Relaxed structures: P-3m1 SrMg2Bi2(0001) on P-3m1 BaMg2Bi2(0001)

1 cell of SrMg2Bi2(0001) on 1 of BaMg2Bi2(0001), with [1-210] along [11-20]; the film is strained by +1.4% and +1.4% in the plane and −0.8% along its normal. The learned potential PET-MAD placed the film on the substrate, for up to three pairs of terminations. DFT then relaxed up to 6 Å on each side of the interface, with the rest of the substrate held and the rest of the film rigid, and the same atoms of each slab alone.

The interface (3 Ba, 12 Bi, 12 Mg and 3 Sr atoms), relaxed in r2SCAN+rVV10:
30
Lattice="4.8605 0 0 -2.4302 4.2093 0 0 0 60.48" pbc="T T F"
Mg 2.427 1.406 7.297
Bi -0.001 2.807 7.85
Ba 0.003 0.004 10.15
Bi 2.43 1.403 12.353
Mg 0 2.806 13.285
Mg 2.43 1.403 15.3
Bi 0 2.806 16.231
Ba 0 0 18.416
Bi 2.43 1.403 20.601
Mg 0 2.806 21.533
Mg 2.43 1.403 23.548
Bi 0 2.806 24.48
Ba 2.431 4.206 26.679
Bi 2.425 1.403 28.868
Mg -0.005 2.806 29.817
Mg 2.423 1.4 31.818
Bi -0.009 2.802 32.768
Sr 2.42 4.202 34.772
Bi 2.413 1.394 36.776
Mg -0.017 2.797 37.719
Mg 2.413 1.394 39.719
Bi -0.017 2.797 40.664
Sr 2.413 4.2 42.659
Bi 2.413 1.394 44.652
Mg -0.017 2.797 45.595
Mg 2.413 1.394 47.595
Bi -0.017 2.797 48.54
Sr 2.413 4.205 50.55
Bi 2.411 1.395 52.651
Mg -0.021 2.796 53.183

The strained slab of P-3m1 SrMg2Bi2(0001) alone (6 Bi, 6 Mg and 3 Sr atoms), relaxed in r2SCAN+rVV10:
15
Lattice="4.8605 0 0 -2.4302 4.2093 0 0 0 34.56" pbc="T T F"
Mg 2.413 1.395 6.716
Bi -0.017 2.797 7.275
Sr 2.413 4.2 9.407
Bi 2.413 1.394 11.397
Mg -0.017 2.797 12.341
Mg 2.413 1.394 14.341
Bi -0.017 2.797 15.285
Sr 2.413 4.2 17.28
Bi 2.413 1.394 19.273
Mg -0.017 2.797 20.216
Mg 2.413 1.394 22.217
Bi -0.017 2.797 23.161
Sr 2.413 4.205 25.171
Bi 2.411 1.395 27.272
Mg -0.021 2.796 27.804
